Relaxed point defects in Zn2TiO4 (Imma)

Each is one defect in a periodic cell, named by the atoms that it adds and removes. Nearby atoms may have rearranged, and its site needn't be the most stable one. Unless it was free, the lattice is the bulk crystal's, which may come from another functional.

Cl in place of one O atom (ClO47Ti12Zn24, charge +1), loosely relaxed in r2SCAN:
84
Lattice="-2.9413 -8.9402 -4.3061 2.9413 -8.9402 4.3061 -5.8827 0 8.6122" pbc="T T T"
Cl -2.939 -9.004 -2.048
Zn -2.943 -10.942 -0.827
Ti -0.023 -14.848 -0.008
O -1.327 -13.421 0.018
O -4.593 -10.46 0.041
O -1.286 -10.466 0.043
Ti -0.014 -8.901 -0.009
O -4.582 -7.43 0.034
O -1.295 -7.425 0.031
Ti 0.005 -5.931 0.008
O -1.316 -4.463 -0.04
Zn -2.968 -13.394 1.194
Zn -2.944 -7.454 1.178
O 0 -14.985 1.93
O 0.005 -11.876 1.941
O -5.908 -9.016 1.942
O 0.029 -9.027 1.938
O 0.024 -5.894 1.934
O -0.004 -3.12 1.938
Zn -1.602 -16.245 2.06
Zn 1.447 -10.478 2.128
Zn -1.497 -4.511 2.123
Zn -4.435 -10.427 2.187
Zn -1.449 -10.431 2.196
O -2.956 -5.886 2.347
O -3.009 -14.934 2.367
O -2.941 -11.83 2.358
O -2.941 -9.014 2.358
O -2.929 -3.046 2.352
Zn -0.007 -13.419 3.123
Zn -5.864 -7.45 3.106
Zn -0.011 -7.458 3.098
Ti -2.929 -17.872 4.295
Ti -2.943 -14.9 4.335
O -4.272 -13.4 4.297
O -1.627 -13.417 4.278
Ti -2.95 -11.92 4.303
O -7.512 -10.394 4.298
O -4.268 -10.427 4.334
O -1.616 -10.427 4.33
O 1.641 -10.394 4.29
Ti -2.943 -8.941 4.292
O -7.508 -7.481 4.276
O 1.624 -7.478 4.276
O -4.258 -7.445 4.276
O -1.615 -7.445 4.268
Ti -2.922 -5.967 4.297
O -4.269 -4.474 4.308
O -1.612 -4.46 4.3
Ti -2.991 -2.998 4.292
Zn -5.895 -10.425 5.497
Zn 0.018 -10.419 5.485
Zn -5.854 -4.44 5.486
O -2.935 -11.996 6.243
O -2.94 -8.859 6.239
O -2.938 -6.024 6.23
O -2.937 -2.93 6.241
O -2.958 -14.819 6.255
Zn -7.221 -7.305 6.344
Zn -4.41 -13.396 6.449
Zn -1.47 -13.404 6.448
Zn -4.377 -1.54 6.426
Zn -1.499 -7.451 6.464
Zn -4.386 -7.448 6.455
O -5.871 -14.845 6.673
O -5.893 -12.001 6.673
O -5.871 -8.851 6.668
O -0.012 -8.848 6.664
O -5.819 -5.99 6.663
O -5.88 -2.883 6.665
Zn -2.931 -10.424 7.398
Zn -2.931 -4.473 7.418
O -4.552 -13.43 8.639
Ti -5.817 -11.891 8.614
O -4.547 -10.435 8.573
O -1.328 -10.431 8.575
O -1.323 -7.45 8.62
O -4.56 -7.444 8.619
O -4.549 -4.447 8.587
Ti -5.873 -2.959 8.618
Zn -2.936 -7.385 9.72
Zn -4.381 -4.495 10.731
O -2.939 -9.004 10.858
Ti -2.932 -8.901 12.664
